Computed properties of Zr2IrP (P21/m)

The starting structure is a guess, made by putting other elements into another crystal's structure, and relaxing or resizing it with learned potentials.

How was it computed?
r2SCAN: meta-GGA DFT (our DFT code), gave the structure
HSE06: hybrid DFT (our DFT code), at the r2SCAN geometry
PBEsol: plane-wave DFT (our DFT code), relaxed for itself
PET-OMAD-S: machine-learned potential, relaxed for itself

Computing times, on virtual CPUs of a shared AMD EPYC server
Method | k-points | One run
r2SCAN (our DFT code) | 8×11×6 | 2 min on 1 CPU
r2SCAN (VASP) | 8×11×6 | not given
PBEsol (our DFT code) | 8×11×6 | 65 s on 1 CPU
r2SCAN+rVV10 (VASP) | 8×11×6 | not given
HSE06 (our DFT code) | 8×10×6 | 98 s on 8 CPUs
PET-OMAD-S | n/a | under 1 s on 1 CPU
One run is the wall time to compute the 8-atom cell from scratch, at fixed geometry with those k-points, plus any analysis of its bands, orbitals and charges, which differs between methods.

The formation energy's elemental references include orthorhombic P. HSE06 tends to make a metal's bands too wide and its moments too large, so a GGA is often nearer to measurement. The density of states is a broadened average over interpolated bands, and can be 20% or more from the value at the Fermi level itself.

Where are the atoms?
data_Zr2IrP
_symmetry_space_group_name_H-M 'P21/m'
_symmetry_Int_Tables_number 11
_cell_length_a 5.318
_cell_length_b 3.819
_cell_length_c 7.598
_cell_angle_alpha 90
_cell_angle_beta 109.53
_cell_angle_gamma 90
loop_
_atom_site_label
_atom_site_fract_x
_atom_site_fract_y
_atom_site_fract_z
P1 0.375 0.25 0.7044
Zr1 0.2079 0.75 0.4221
Zr2 0.2734 0.25 0.0662
Ir1 0.8662 0.25 0.2086

What does the calculation predict?
Property | r2SCAN | HSE06 | PBEsol | PET-OMAD-S
Formation energy (eV/atom) | −1.204 | n/a | −1.123 | −1.131
Volume per atom (Å³) | 18.18 | n/a | 17.67 | 17.63
Bulk modulus (GPa) | n/a | n/a | 175 | 163
Density of states at E_F (states/eV per atom) | 0.63 | 0.48 | 0.73 | n/a
Shear modulus (GPa) | n/a | n/a | 74 | 66
Debye temperature from elasticity (K) | n/a | n/a | 357 | 338
Highest phonon at Γ (cm⁻¹) | n/a | n/a | 306 | 311

It has no band gap in r2SCAN. It has none in HSE06 either.

What is known of its stability?
At 0 K, PBEsol finds no imaginary vibration at the zone centre.